Relaxed point defects in GaNbP2SO12 (Cc)

Each is one defect in a periodic cell, named by the atoms that it adds and removes. Nearby atoms may have rearranged, and its site needn't be the most stable one. Unless it was free, the lattice is the bulk crystal's, which may come from another functional.

Mn in place of one Ga atom (Ga5MnNb6O72P12S6, atomic moments summing to 3.9 μB), loosely relaxed in HSE06:
102
Lattice="4.9539 0 -7.3156 -9.8389 0 -7.2246 7.3964 12.8288 -0.0455" pbc="T T T"
O -3.436 1.389 -13.275
P 0.481 5.079 -12.378
O -0.921 5.777 -12.437
P 2.372 8.82 -12.346
O 4.836 12.236 -12.34
S -2.686 0.885 -12.176
O -1.366 1.455 -12.188
O 0.298 3.621 -12.147
O 1.255 9.706 -11.956
O 1.21 5.753 -11.183
O -6.131 1.454 -11.14
O -4.553 3.664 -11.079
O 2.834 7.953 -11.143
Ga -0.013 2.162 -10.961
Ga -0.016 10.727 -10.962
O -3.369 1.107 -10.893
O -1.321 3.182 -10.011
Nb -4.852 2.207 -9.854
Nb 2.506 6.505 -9.918
O -0.399 9.187 -9.854
O -0.316 0.607 -9.835
O 1.348 2.887 -9.716
O 1.453 11.351 -9.707
O 1.179 7.465 -8.971
O 8.601 11.676 -8.966
O -6.207 3.135 -8.902
O 2.227 4.881 -8.758
O 4.008 7.063 -8.829
P 5.408 7.761 -8.763
O -5.081 0.538 -8.721
O -3.4 2.796 -8.731
O 3.459 2.852 -8.698
P -1.986 3.476 -8.707
P -0.107 8.311 -8.685
P 7.33 12.562 -8.704
S 2.146 3.397 -8.643
O -3.875 7.028 -8.573
O 3.509 11.32 -8.591
S 2.193 11.895 -8.609
O -2.132 4.936 -8.466
O 5.235 9.221 -8.534
O -1.209 7.403 -8.308
O 6.201 11.68 -8.341
O 6.126 7.096 -7.554
O -1.24 2.799 -7.522
O 0.336 9.171 -7.468
O -1.246 11.415 -7.487
O 0.383 0.59 -7.438
Mn 4.916 2.112 -7.355
O 8.886 7.398 -7.428
O 1.496 3.171 -7.343
Ga -2.489 6.399 -7.306
Ga 4.914 10.679 -7.35
O 1.498 11.71 -7.332
O 3.649 1.087 -6.405
O 3.658 9.625 -6.381
Nb 0.062 2.073 -6.254
O 4.603 3.648 -6.262
O -3.759 5.354 -6.348
Nb 7.428 6.339 -6.308
O -2.859 7.959 -6.213
Nb 0.049 10.618 -6.234
O 4.579 12.232 -6.227
O 6.383 10.027 -6.129
O -1.04 5.768 -6.049
O -1.259 1.133 -5.271
O 6.085 5.426 -5.328
O -1.31 9.695 -5.303
O 7.271 8.026 -5.186
O 1.533 10.007 -5.159
P 2.949 0.81 -5.103
O 1.561 1.525 -5.147
O -0.162 3.749 -5.124
P 4.834 4.52 -5.071
P 2.944 9.335 -5.1
P -2.543 0.273 -5.003
S -0.298 5.216 -4.956
S 7.121 9.493 -5.025
O 8.424 10.096 -4.995
O 1.012 5.806 -4.934
O 2.797 7.872 -4.865
O 10.162 12.179 -4.924
O 3.677 5.372 -4.723
O -3.643 1.179 -4.62
O 3.662 10.017 -3.901
O 6.409 9.663 -3.756
O 5.286 12.226 -3.832
O -1.001 5.385 -3.681
Ga 2.433 6.416 -3.7
O 8.583 11.79 -2.755
O 1.19 7.477 -2.718
O 2.077 4.865 -2.59
Nb 4.966 10.752 -2.643
O 3.924 7.024 -2.483
O 4.752 9.059 -1.536
O 6.472 11.295 -1.538
P 7.85 12.032 -1.474
P 2.349 3.994 -1.415
S 4.643 7.588 -1.379
O 0.221 0.666 -1.218
O 1.236 3.079 -1.065
O 2.756 4.854 -0.186

Mn in place of one Ga atom (Ga5MnNb6O72P12S6, charge +4, atomic moments summing to 3.7 μB), loosely relaxed in HSE06:
102
Lattice="4.9539 0 -7.3156 -9.8389 0 -7.2246 7.3964 12.8288 -0.0455" pbc="T T T"
O -3.37 1.422 -13.594
O -0.881 5.675 -12.52
O 4.987 12.406 -12.486
P 0.552 5.061 -12.41
O 3.665 9.868 -12.396
S -2.75 1.005 -12.312
P 2.464 8.876 -12.253
O -1.569 1.795 -12.129
O 0.484 3.614 -12.09
O 0.488 12.193 -12.072
O 1.195 9.588 -11.989
O -3.687 1.118 -11.206
O 1.165 5.856 -11.215
Ga 0.068 2.147 -10.952
O -4.574 3.724 -10.982
O 2.885 7.991 -11.045
Ga 0.06 10.677 -10.984
Nb -4.966 2.202 -9.853
O -1.071 3.333 -9.86
Nb 2.453 6.487 -9.945
O -0.474 0.66 -9.827
O -0.467 9.23 -9.813
O 1.564 11.16 -9.76
O -1.206 11.918 -9.821
O 1.688 2.566 -9.73
O 1.198 7.515 -8.953
O 8.575 11.782 -9.006
O -5.217 0.484 -8.853
O 2.23 4.743 -8.874
O -3.301 2.572 -8.842
O -6.199 3.182 -8.801
O 4.062 6.869 -8.832
P -1.982 3.321 -8.687
P 5.403 7.582 -8.718
P -0.152 8.287 -8.693
S 2.185 11.838 -8.657
P 7.228 12.56 -8.741
S 2.232 3.286 -8.612
O -2.426 4.848 -8.589
O 4.993 9.118 -8.638
O -3.836 7.166 -8.475
O -1.187 7.242 -8.45
O 3.549 11.417 -8.535
O 6.192 11.513 -8.497
O 3.625 2.867 -8.435
O 8.808 7.316 -7.514
O 0.102 0.566 -7.41
O -1.337 2.895 -7.39
O 1.466 3.081 -7.391
O 7.5 4.842 -7.436
O 6.055 7.17 -7.414
O 0.117 9.122 -7.402
O 1.433 11.646 -7.42
Mn 4.989 2.194 -7.268
Ga 4.953 10.808 -7.273
O -1.365 11.448 -7.343
Ga -2.433 6.543 -7.225
O -3.649 5.364 -6.361
O 3.726 9.63 -6.429
O 3.793 1.138 -6.322
Nb 0.019 2.064 -6.191
O 4.861 3.651 -6.228
O -0.945 5.659 -6.228
Nb 7.455 6.376 -6.235
O -2.557 8.048 -6.171
O 6.437 9.945 -6.233
Nb 0.051 10.618 -6.191
O 4.782 12.323 -6.23
O 1.548 1.394 -5.252
O 6.086 5.536 -5.184
O 7.467 8.09 -5.168
P 2.985 9.329 -5.154
O 1.557 9.958 -5.236
P 2.971 0.82 -5.072
O -1.329 1.311 -5.106
O 0.03 3.793 -5.131
P 4.895 4.562 -4.997
S -0.28 5.245 -5.018
S 7.123 9.539 -5.034
P -2.527 0.312 -4.944
O 0.942 5.992 -4.874
O 8.333 10.315 -4.896
O 3.608 5.273 -4.834
O 2.901 7.883 -4.844
O -3.791 1.029 -4.658
O 3.617 10.123 -3.971
O 3.531 1.625 -3.877
O -1.134 5.374 -3.835
O 6.285 9.636 -3.839
O 5.312 12.256 -3.791
Ga 2.5 6.387 -3.732
Nb 4.872 10.753 -2.675
O 2.051 4.856 -2.581
O 1.344 7.53 -2.586
O 4.071 6.846 -2.546
O 4.579 9.022 -1.643
O 6.455 11.187 -1.519
P 2.308 4.006 -1.387
S 4.632 7.552 -1.423
P 7.771 11.929 -1.361
O 0.017 0.621 -1.208
O 1.213 2.98 -1.145
